Relaxed crystal structures

GdHBrF (R-3m), relaxed in r2SCAN+rVV10:
{"group": "R-3m", "cell": {"a": 3.838, "c": 31.765}, "sites": [["Gd", "6c", 0, 0, 0.1119], ["H", "6c", 0, 0, 0.4469], ["Br", "6c", 0, 0, 0.2834], ["F", "6c", 0, 0, 0.1865]]}

GdGaO3 (Pnma), relaxed in r2SCAN+rVV10:
{"group": "Pnma", "cell": {"a": 5.52, "b": 7.592, "c": 5.308}, "sites": [["Gd", "4c", 0.0598, 0.25, 0.4848], ["Ga", "4a", 0, 0, 0], ["O", "4c", 0.4724, 0.25, 0.5957], ["O", "8d", 0.2012, 0.5499, 0.7002]]}

Gd2SiO5 (P21/c), relaxed in r2SCAN+rVV10:
{"group": "P2_1/c", "cell": {"a": 9.113, "b": 6.997, "c": 6.737, "beta": 107.35}, "sites": [["Gd", "4e", 0.0266, 0.1241, 0.2344], ["Gd", "4e", 0.3859, 0.1455, 0.0832], ["Si", "4e", 0.2975, 0.5883, 0.0396], ["O", "4e", 0.1143, 0.6378, 0.9928], ["O", "4e", 0.1174, 0.1199, 0.9483], ["O", "4e", 0.2958, 0.0679, 0.3561], ["O", "4e", 0.3656, 0.0428, 0.7451], ["O", "4e", 0.4032, 0.7277, 0.5511]]}

GdLuI6 (R3), relaxed in r2SCAN+rVV10:
{"group": "R3", "cell": {"a": 7.46, "c": 20.762}, "sites": [["Gd", "3a", 0, 0, 0.1667], ["Lu", "3a", 0, 0, 0.8342], ["I", "9b", 0.3424, 0.3301, 0.0834], ["I", "9b", 0.3404, 0.0131, 0.2512]]}

Na3GdI6 (P21/c), relaxed in r2SCAN+rVV10:
{"group": "P2_1/n", "cell": {"a": 7.6, "b": 8.304, "c": 11.57, "beta": 90.59}, "sites": [["Gd", "2a", 0, 0, 0], ["Na", "2d", 0, 0, 0.5], ["Na", "4e", 0.9527, 0.3918, 0.2552], ["I", "4e", 0.1542, 0.0524, 0.2433], ["I", "4e", 0.1624, 0.3175, 0.9249], ["I", "4e", 0.3284, 0.823, 0.926]]}
